Relaxed structures from a DFT study of interstitial H near the interface of pseudomorphic Al0.5Ga0.5N on GaN(0001)

They can include metastable forms and reference structures, such as a clean host or a free molecule. Learned potentials proposed many of the starting structures, and made any amorphous part.

A periodic cell (Al80Ga240HN320, charge -1), relaxed in HSE06:
641
Lattice="12.7344 11.0283 0 -12.7344 11.0283 0 0 0 25.6158" pbc="T T T"
N 0.001 1.837 0.716
N -4.784 4.596 0.673
N -1.594 4.595 0.712
N 1.592 4.592 0.667
N 4.781 4.598 0.717
N -6.368 7.351 0.681
N -3.184 7.355 0.716
N -0.003 7.354 0.667
N 3.187 7.355 0.716
N 6.363 7.351 0.681
N -11.141 10.112 0.727
N -7.96 10.107 0.681
N -4.773 10.11 0.726
N -1.599 10.112 0.673
N 1.597 10.114 0.717
N 4.771 10.108 0.681
N 7.958 10.109 0.725
N 11.14 10.11 0.682
N -9.553 12.859 0.673
N -6.365 12.867 0.724
N -3.187 12.867 0.68
N 0.001 12.869 0.724
N 3.181 12.867 0.68
N 6.367 12.867 0.724
N 9.547 12.859 0.673
N -4.777 15.624 0.68
N -1.59 15.626 0.726
N 1.589 15.624 0.681
N 4.775 15.626 0.725
N -3.183 18.383 0.727
N -0.003 18.381 0.682
N 3.185 18.383 0.727
Ga -3.195 3.67 1.321
Ga 0.004 3.679 1.338
Ga 3.183 3.67 1.322
Ga -4.777 6.431 1.339
Ga -1.588 6.436 1.337
Ga 1.586 6.431 1.324
Ga -6.371 9.187 1.338
Ga -0.006 9.194 1.321
Ga 6.359 9.187 1.338
Ga -7.964 11.944 1.335
Ga -1.598 11.945 1.335
Ga 4.769 11.943 1.337
Ga 7.963 11.95 1.349
Ga 11.139 11.948 1.339
Ga 1.596 11.95 1.348
Ga -6.363 14.708 1.349
Ga -3.189 14.703 1.336
Ga 0.004 14.708 1.35
Ga 3.178 14.703 1.336
Ga 6.371 14.708 1.349
Ga -4.783 17.46 1.338
Ga 1.586 17.461 1.337
Ga -0.006 20.219 1.338
Ga 4.775 6.436 1.352
Ga -9.546 9.196 1.351
Ga -3.177 9.189 1.352
Ga 3.186 9.189 1.352
Ga 9.555 9.196 1.351
Ga -4.77 11.949 1.35
Ga -11.141 11.954 1.353
Ga -1.588 17.466 1.351
Ga 4.782 17.466 1.351
N -3.204 3.664 3.268
N 0.001 3.678 3.279
N 3.198 3.664 3.268
N -4.771 6.432 3.297
N -1.589 6.433 3.279
N 1.588 6.431 3.271
N 4.769 6.434 3.306
N -9.55 9.194 3.306
N -6.366 9.187 3.297
N -3.179 9.185 3.306
N -0.003 9.209 3.268
N 3.181 9.185 3.305
N 6.361 9.187 3.297
N 9.552 9.194 3.306
N -7.957 11.942 3.294
N -4.771 11.946 3.305
N 4.77 11.944 3.296
N 7.956 11.945 3.302
N -11.145 11.954 3.306
N -1.595 11.951 3.293
N 1.593 11.953 3.301
N 11.143 11.952 3.298
N -6.361 14.704 3.302
N -3.185 14.706 3.296
N 0.001 14.708 3.304
N 3.179 14.706 3.296
N 6.363 14.704 3.302
N -4.78 17.463 3.297
N -1.591 17.466 3.305
N 1.589 17.463 3.297
N 4.779 17.465 3.306
N -0.003 20.221 3.297
Ga -4.776 4.593 3.934
Ga -1.607 4.587 3.903
Ga 1.604 4.588 3.907
Ga 4.774 4.592 3.931
Ga -6.358 7.35 3.94
Ga 0 7.367 3.907
Ga 6.358 7.35 3.94
Ga -11.145 10.117 3.937
Ga -7.955 10.108 3.938
Ga -4.77 10.103 3.936
Ga -1.59 10.111 3.934
Ga 1.588 10.11 3.931
Ga 4.768 10.104 3.939
Ga 7.953 10.107 3.934
Ga 11.143 10.118 3.94
Ga -9.548 12.867 3.935
Ga -6.367 12.864 3.933
Ga -3.183 12.868 3.936
Ga -0.002 12.867 3.933
Ga 3.183 12.868 3.936
Ga 6.363 12.864 3.933
Ga 9.548 12.867 3.935
Ga -4.775 15.625 3.937
Ga -1.594 15.625 3.933
Ga 1.592 15.626 3.937
Ga 4.773 15.624 3.933
Ga -3.187 18.383 3.934
Ga 0 18.386 3.938
Ga 3.184 18.383 3.934
Ga -0.002 1.858 3.955
Ga -3.167 7.341 3.955
Ga 3.164 7.341 3.955
N -1.667 4.552 5.82
N 1.664 4.553 5.823
N 0 7.436 5.822
N -0.002 1.877 5.909
N -4.797 4.591 5.891
N 4.794 4.591 5.889
N -6.358 7.348 5.896
N -3.15 7.331 5.909
N 3.148 7.332 5.909
N 6.357 7.348 5.896
N -11.145 10.117 5.895
N -7.953 10.102 5.895
N -4.769 10.103 5.895
N -1.6 10.128 5.891
N 1.598 10.128 5.889
N 4.766 10.103 5.896
N 7.951 10.102 5.893
N 11.143 10.118 5.897
N -9.538 12.849 5.891
N 9.537 12.849 5.891
N -6.362 12.862 5.892
N -3.185 12.873 5.894
N -0.002 12.872 5.892
N 3.184 12.873 5.894
N 6.359 12.862 5.892
N -4.77 15.626 5.894
N -1.592 15.627 5.893
N 1.59 15.628 5.894
N 4.768 15.626 5.892
N -3.187 18.383 5.893
N -0.001 18.385 5.895
N 3.184 18.383 5.893
Ga -3.203 3.665 6.511
Ga 3.201 3.665 6.511
Ga -4.75 6.431 6.527
Ga 4.748 6.431 6.526
Ga -9.553 9.196 6.526
Ga -6.36 9.185 6.527
Ga -3.171 9.168 6.526
Ga -0.001 9.211 6.511
Ga 3.168 9.168 6.526
Ga 6.358 9.185 6.527
Ga 9.55 9.196 6.526
Ga -7.955 11.941 6.527
Ga -4.772 11.941 6.525
Ga 4.769 11.942 6.526
Ga 7.952 11.94 6.526
Ga -11.155 11.969 6.526
Ga -1.595 11.953 6.527
Ga 1.593 11.953 6.526
Ga 11.153 11.97 6.527
Ga -6.361 14.703 6.526
Ga -3.183 14.708 6.527
Ga -0.002 14.708 6.526
Ga 3.182 14.708 6.527
Ga 6.358 14.703 6.526
Ga -4.782 17.464 6.526
Ga -1.594 17.465 6.526
Ga 1.592 17.466 6.526
Ga 4.78 17.464 6.525
Ga -0.001 20.227 6.527
Ga -0.002 3.799 6.558
Ga -1.486 6.37 6.558
Ga 1.485 6.372 6.558
H -0.003 5.513 7.21
N -0.002 3.626 8.545
N -3.184 3.677 8.479
N 3.182 3.677 8.479
N -4.787 6.435 8.489
N 4.785 6.434 8.491
N -1.637 6.458 8.545
N 1.633 6.458 8.541
N -9.551 9.187 8.487
N -6.369 9.191 8.487
N -3.192 9.199 8.491
N -0.001 9.19 8.479
N 3.188 9.199 8.491
N 6.367 9.191 8.487
N 9.547 9.187 8.487
N -11.14 11.937 8.491
N -7.959 11.947 8.486
N -1.593 11.949 8.486
N 1.59 11.949 8.489
N 7.956 11.947 8.489
N 11.137 11.937 8.489
N -4.778 11.951 8.487
N 4.775 11.951 8.485
N -6.368 14.705 8.488
N -3.184 14.706 8.486
N -0.002 14.705 8.488
N 3.181 14.706 8.486
N 6.364 14.705 8.488
N -4.773 17.461 8.485
N -1.593 17.461 8.487
N 1.59 17.461 8.485
N 4.77 17.46 8.487
N -0.001 20.216 8.487
Ga -0.003 1.814 9.136
Ga -4.77 4.597 9.113
Ga -1.584 4.601 9.118
Ga 1.58 4.602 9.116
Ga 4.768 4.596 9.116
Ga -0.001 7.34 9.116
Ga -6.371 7.352 9.116
Ga -3.206 7.363 9.136
Ga 3.201 7.363 9.136
Ga 6.37 7.352 9.116
Ga -11.142 10.106 9.119
Ga -7.959 10.111 9.117
Ga -4.779 10.113 9.119
Ga -1.591 10.105 9.113
Ga 1.588 10.104 9.116
Ga 4.776 10.114 9.116
Ga 7.956 10.109 9.119
Ga 11.139 10.107 9.116
Ga -9.555 12.871 9.113
Ga -6.371 12.867 9.118
Ga -3.184 12.867 9.117
Ga -0.003 12.865 9.119
Ga 3.183 12.867 9.117
Ga 6.366 12.867 9.118
Ga 9.554 12.871 9.113
Ga -4.777 15.624 9.117
Ga -1.594 15.623 9.12
Ga 1.591 15.624 9.117
Ga 4.774 15.623 9.119
Ga -3.186 18.379 9.119
Ga 0 18.381 9.117
Ga 3.181 18.379 9.119
N -0.004 1.821 11.103
N -4.776 4.597 11.077
N -1.598 4.592 11.091
N 1.595 4.595 11.086
N 4.772 4.594 11.082
N -6.371 7.354 11.078
N -3.201 7.359 11.103
N 0.001 7.357 11.086
N 3.192 7.359 11.102
N 6.372 7.354 11.078
N -11.145 10.103 11.083
N -7.959 10.11 11.077
N -4.782 10.111 11.083
N -1.592 10.112 11.077
N 1.589 10.109 11.082
N 4.779 10.114 11.078
N 7.956 10.107 11.082
N 11.142 10.106 11.077
N -9.55 12.866 11.077
N -6.372 12.866 11.082
N -3.183 12.869 11.076
N -0.004 12.866 11.082
N 3.184 12.869 11.076
N 6.363 12.866 11.082
N 9.551 12.866 11.077
N -4.774 15.625 11.076
N -1.596 15.622 11.082
N 1.592 15.625 11.076
N 4.771 15.622 11.082
N -3.186 18.377 11.082
N 0.001 18.38 11.076
N 3.178 18.377 11.082
Ga -3.187 3.675 11.716
Ga 0 3.673 11.701
Ga 3.179 3.675 11.716
Ga -4.784 6.432 11.722
Ga -1.595 6.436 11.701
Ga 1.591 6.434 11.712
Ga 4.78 6.434 11.711
Ga -9.55 9.19 11.706
Ga -6.371 9.189 11.717
Ga -3.186 9.196 11.711
Ga -0.004 9.188 11.716
Ga 3.186 9.196 11.711
Ga 6.364 9.189 11.717
Ga 9.551 9.19 11.706
Ga -11.14 11.944 11.711
Ga -7.964 11.947 11.715
Ga -1.596 11.945 11.716
Ga 1.592 11.948 11.705
Ga 4.773 11.948 11.717
Ga 7.96 11.949 11.704
Ga 11.136 11.942 11.722
Ga -4.776 11.95 11.706
Ga -6.368 14.706 11.705
Ga -3.188 14.703 11.717
Ga 0 14.705 11.706
Ga 3.18 14.703 11.717
Ga 6.369 14.706 11.705
Ga -4.778 17.46 11.717
Ga -1.591 17.462 11.706
Ga 1.588 17.46 11.717
Ga 4.774 17.462 11.706
Ga -0.004 20.217 11.717
N -3.217 3.657 13.689
N 0.029 3.692 13.664
N 3.155 3.657 13.689
N -4.811 6.415 13.692
N 1.562 6.417 13.688
N -1.564 6.452 13.664
N 4.808 6.45 13.668
N -9.521 9.207 13.663
N -6.399 9.173 13.687
N -3.155 9.212 13.668
N -0.032 9.176 13.689
N 3.214 9.212 13.668
N 6.336 9.173 13.687
N 9.58 9.207 13.663
N -7.989 11.929 13.686
N -1.623 11.932 13.686
N 4.744 11.931 13.687
N 11.108 11.927 13.692
N -11.11 11.962 13.668
N -4.746 11.967 13.663
N 1.621 11.967 13.662
N 7.988 11.965 13.663
N -6.337 14.722 13.663
N -3.215 14.688 13.686
N 0.029 14.723 13.663
N 3.152 14.688 13.686
N 6.396 14.722 13.663
N -4.806 17.444 13.687
N 1.56 17.444 13.687
N -1.562 17.479 13.663
N 4.804 17.479 13.663
N -0.032 20.2 13.687
Ga 0.001 1.839 14.276
Al -4.778 4.594 14.266
Ga -1.59 4.597 14.274
Al 1.589 4.595 14.262
Ga 4.777 4.596 14.279
Al -6.371 7.352 14.267
Ga -3.183 7.354 14.276
Al -0.002 7.352 14.262
Ga 3.185 7.354 14.276
Al 6.366 7.352 14.267
Ga -11.141 10.109 14.28
Al -7.961 10.109 14.265
Ga -4.775 10.112 14.28
Al -1.594 10.11 14.267
Ga 1.592 10.112 14.279
Al 4.774 10.11 14.267
Ga 7.96 10.111 14.278
Al 11.14 10.107 14.267
Al -9.552 12.866 14.267
Ga -6.366 12.868 14.278
Al -3.186 12.866 14.265
Ga 0.001 12.868 14.278
Al 3.181 12.866 14.265
Ga 6.369 12.868 14.278
Al 9.547 12.866 14.266
Al -4.778 15.623 14.265
Ga -1.591 15.625 14.279
Al 1.589 15.623 14.266
Ga 4.777 15.625 14.278
Ga -3.182 18.382 14.279
Al -0.002 18.38 14.266
Ga 3.185 18.382 14.279
N 0.028 1.853 16.238
N -4.81 4.576 16.164
N -1.565 4.612 16.237
N 1.559 4.576 16.161
N 4.804 4.612 16.239
N -6.402 7.334 16.164
N -0.033 7.335 16.161
N 6.335 7.334 16.164
N -3.157 7.37 16.238
N 3.213 7.37 16.238
N -11.115 10.124 16.239
N -7.993 10.091 16.163
N -4.749 10.127 16.239
N -1.625 10.093 16.164
N 1.62 10.128 16.239
N 4.743 10.092 16.164
N 7.987 10.126 16.238
N 11.109 10.089 16.164
N -9.583 12.847 16.164
N -3.217 12.849 16.163
N 3.15 12.849 16.163
N 9.517 12.847 16.164
N -6.339 12.883 16.238
N 0.028 12.884 16.238
N 6.395 12.883 16.238
N -4.808 15.605 16.163
N -1.564 15.64 16.238
N 1.558 15.605 16.163
N 4.803 15.64 16.238
N -3.155 18.397 16.239
N -0.033 18.361 16.163
N 3.211 18.397 16.239
Ga -3.193 3.671 16.803
Al 0.004 3.679 16.797
Ga 3.174 3.671 16.803
Ga -4.786 6.429 16.803
Al -1.588 6.437 16.797
Ga 1.582 6.428 16.801
Al 4.78 6.437 16.799
Al -9.546 9.193 16.801
Ga -6.378 9.186 16.805
Al -3.18 9.194 16.799
Ga -0.01 9.185 16.803
Al 3.188 9.194 16.799
Ga 6.358 9.186 16.805
Al 9.555 9.193 16.801
Ga -7.969 11.942 16.805
Ga -1.602 11.943 16.805
Ga 4.765 11.943 16.805
Ga 11.133 11.942 16.803
Al -11.138 11.95 16.799
Al -4.771 11.951 16.801
Al 1.596 11.951 16.8
Al 7.963 11.95 16.801
Al -6.363 14.708 16.801
Ga -3.194 14.7 16.805
Al 0.004 14.708 16.801
Ga 3.173 14.7 16.805
Al 6.371 14.708 16.801
Ga -4.785 17.456 16.805
Al -1.587 17.465 16.802
Ga 1.582 17.456 16.806
Al 4.779 17.465 16.801
Ga -0.01 20.213 16.806
N 0.033 3.696 18.692
N -1.559 6.454 18.692
N 4.81 6.454 18.694
N -9.517 9.21 18.696
N -3.151 9.211 18.694
N 3.217 9.211 18.694
N 9.584 9.21 18.696
N -11.109 11.966 18.694
N -4.742 11.968 18.695
N 1.625 11.969 18.695
N 7.992 11.967 18.695
N -6.333 14.724 18.695
N 0.033 14.725 18.696
N 6.399 14.724 18.695
N -1.558 17.482 18.696
N 4.808 17.482 18.696
N -3.217 3.658 18.763
N 3.152 3.658 18.763
N -4.809 6.415 18.763
N 1.56 6.415 18.762
N -6.4 9.173 18.765
N -0.032 9.173 18.763
N 6.335 9.173 18.765
N -7.991 11.929 18.765
N -1.624 11.931 18.764
N 4.743 11.93 18.764
N 11.11 11.928 18.764
N -3.216 14.687 18.765
N 3.151 14.687 18.765
N -4.807 17.444 18.765
N 1.559 17.444 18.765
N -0.032 20.2 18.765
Ga 0.007 1.843 19.331
Al -4.782 4.592 19.331
Ga -1.584 4.6 19.33
Al 1.586 4.592 19.329
Ga 4.783 4.6 19.332
Al -6.374 7.349 19.332
Al -0.006 7.35 19.329
Al 6.361 7.35 19.332
Ga -3.176 7.358 19.33
Ga 3.191 7.358 19.33
Ga -11.135 10.114 19.334
Al -7.965 10.106 19.333
Ga -4.768 10.115 19.333
Al -1.598 10.107 19.331
Ga 1.599 10.115 19.332
Al 4.769 10.107 19.332
Ga 7.966 10.114 19.334
Al 11.136 10.106 19.333
Al -9.557 12.863 19.331
Ga -6.359 12.872 19.334
Al -3.19 12.864 19.333
Ga 0.008 12.872 19.334
Al 3.177 12.864 19.333
Ga 6.374 12.871 19.333
Al 9.544 12.863 19.331
Al -4.781 15.621 19.333
Ga -1.584 15.629 19.335
Al 1.585 15.621 19.334
Ga 4.783 15.629 19.334
Ga -3.176 18.386 19.335
Al -0.006 18.378 19.334
Ga 3.191 18.386 19.335
N -4.812 4.575 21.223
N 1.557 4.575 21.221
N -6.404 7.333 21.224
N -0.036 7.333 21.221
N 6.332 7.333 21.224
N -7.995 10.089 21.225
N -1.628 10.091 21.223
N 4.74 10.09 21.224
N 11.107 10.088 21.224
N -9.586 12.846 21.223
N -3.22 12.847 21.225
N 3.148 12.847 21.225
N 9.514 12.845 21.223
N -4.81 15.604 21.225
N 1.556 15.604 21.226
N -0.036 18.361 21.227
N 0.03 1.855 21.291
N -1.563 4.613 21.29
N 4.806 4.613 21.292
N -3.155 7.371 21.291
N 3.214 7.371 21.291
N -11.113 10.126 21.294
N -4.746 10.128 21.293
N 1.622 10.129 21.292
N 7.989 10.127 21.295
N -6.337 12.884 21.294
N 0.03 12.886 21.294
N 6.396 12.884 21.294
N -1.562 15.642 21.296
N 4.804 15.642 21.295
N -3.154 18.398 21.296
N 3.213 18.399 21.296
Ga -3.195 3.67 21.86
Al 0.005 3.679 21.86
Ga 3.174 3.67 21.86
Ga -4.787 6.428 21.861
Al -1.588 6.437 21.86
Ga 1.581 6.428 21.858
Al 4.78 6.437 21.862
Al -9.546 9.194 21.866
Ga -6.378 9.185 21.864
Al -3.179 9.194 21.862
Ga -0.011 9.186 21.86
Al 3.189 9.194 21.862
Ga 6.356 9.185 21.864
Al 9.556 9.194 21.866
Ga -7.969 11.942 21.863
Ga -1.603 11.943 21.863
Ga 4.765 11.942 21.864
Ga 11.132 11.941 21.861
Al -11.138 11.95 21.862
Al -4.771 11.951 21.865
Al 1.597 11.952 21.864
Al 7.963 11.95 21.864
Al -6.362 14.708 21.864
Ga -3.194 14.699 21.864
Al 0.005 14.709 21.866
Ga 3.173 14.699 21.864
Al 6.371 14.708 21.864
Ga -4.786 17.457 21.865
Al -1.587 17.465 21.867
Ga 1.581 17.457 21.866
Al 4.78 17.465 21.866
Ga -0.011 20.213 21.865
N -3.22 3.656 23.816
N 0.035 3.696 23.752
N 3.151 3.656 23.816
N -4.811 6.415 23.817
N 1.558 6.414 23.814
N -1.558 6.455 23.752
N 4.811 6.455 23.755
N -9.516 9.211 23.76
N -6.401 9.171 23.822
N -3.15 9.212 23.754
N -0.035 9.174 23.816
N 3.219 9.212 23.754
N 6.332 9.171 23.821
N 9.585 9.211 23.76
N -7.992 11.927 23.819
N -1.626 11.93 23.819
N 4.74 11.928 23.821
N 11.108 11.927 23.817
N -11.108 11.967 23.755
N -4.74 11.968 23.759
N 1.627 11.97 23.757
N 7.992 11.967 23.757
N -6.33 14.725 23.757
N -3.218 14.686 23.822
N 0.035 14.726 23.76
N 3.149 14.686 23.822
N 6.4 14.725 23.757
N -4.81 17.443 23.822
N 1.557 17.443 23.823
N -1.557 17.483 23.761
N 4.81 17.483 23.76
N -0.034 20.2 23.823
Ga 0.005 1.841 24.385
Al -4.781 4.594 24.394
Ga -1.587 4.598 24.382
Al 1.588 4.593 24.39
Ga 4.782 4.6 24.386
Al -6.37 7.35 24.399
Ga -3.179 7.356 24.385
Al -0.004 7.351 24.39
Ga 3.189 7.356 24.385
Al 6.362 7.35 24.399
Ga -11.138 10.114 24.392
Al -7.962 10.107 24.399
Ga -4.769 10.112 24.391
Al -1.598 10.109 24.394
Ga 1.599 10.114 24.385
Al 4.77 10.107 24.399
Ga 7.963 10.113 24.391
Al 11.138 10.109 24.4
Al -9.555 12.862 24.394
Ga -6.362 12.87 24.39
Al -3.188 12.865 24.398
Ga 0.005 12.87 24.389
Al 3.179 12.865 24.398
Ga 6.372 12.87 24.39
Al 9.546 12.862 24.394
Al -4.779 15.622 24.399
Ga -1.587 15.628 24.391
Al 1.588 15.623 24.4
Ga 4.78 15.628 24.391
Ga -3.179 18.385 24.392
Al -0.004 18.38 24.401
Ga 3.189 18.385 24.392
